Crystal record: KCaTa2O6 (Fm-3m)

This crystal was modelled from KBaTa2O6 (Fm-3m; itself a constructed crystal) by replacing Ba by Ca.

Method
r2SCAN: meta-GGA DFT (VASP), gave the structure
PBEsol: plane-wave DFT (VASP), relaxed for itself
MACE-MPA-0: machine-learned potential, relaxed for itself

Computing times, on virtual CPUs of a shared Intel Xeon server
Method | k-points | One run
r2SCAN (VASP) | 7×7×7 | 2.7 min on 1 CPU
PBEsol (VASP) | 7×7×7 | 67 s on 1 CPU
MS2 (VASP) | 7×7×7 | 3.9 min on 1 CPU
HSE06 (VASP) | 6×6×6 | 8.7 min on 16 CPUs
MACE-MPA-0 | n/a | under 1 s on 1 CPU
One run is the wall time to compute the 10-atom cell from scratch, at fixed geometry with those k-points, plus any analysis of its bands, orbitals and charges, which differs between methods. HSE06 (VASP) takes its exact exchange from every second k-point along each axis.

A machine-learned potential finds that this structure, once disturbed, distorts and gains at least 6 meV per atom. The density of states is a broadened average over interpolated bands, and can be 20% or more from the value at the Fermi level itself.

Structure
The crystal is cubic (Fm-3m). Its primitive cell in POSCAR format:
KCaTa2O6
1.0
0 3.996 3.996
3.996 0 3.996
3.996 3.996 0
O K Ca Ta
6 1 1 2
Direct
0.5 0 0
0.5 0 0.5
0 0.5 0.5
0 0.5 0
0.5 0.5 0
0 0 0.5
0 0 0
0.5 0.5 0.5
0.25 0.25 0.25
0.75 0.75 0.75

Properties
Property | r2SCAN | PBEsol | MACE-MPA-0
Formation energy (eV/atom) | −3.040 | −2.863 | n/a
Volume per atom (Å³) | 12.76 | 12.68 | 13.02
Bulk modulus (GPa) | 209 | 205 | 182
Density of states at E_F (states/eV per atom) | 0.16 | 0.16 | n/a
Shear modulus (GPa) | 108 | 104 | 88
Debye temperature from elasticity (K) | 559 | 547 | 507
Highest phonon at Γ (cm⁻¹) | n/a | 879 | 784

It has no band gap in r2SCAN, and the states at the Fermi level are mainly Ta d. It has none in HSE06 either.

Stability
At 0 K, PBEsol finds it unstable, with imaginary vibration at the zone centre (down to 113i cm⁻¹).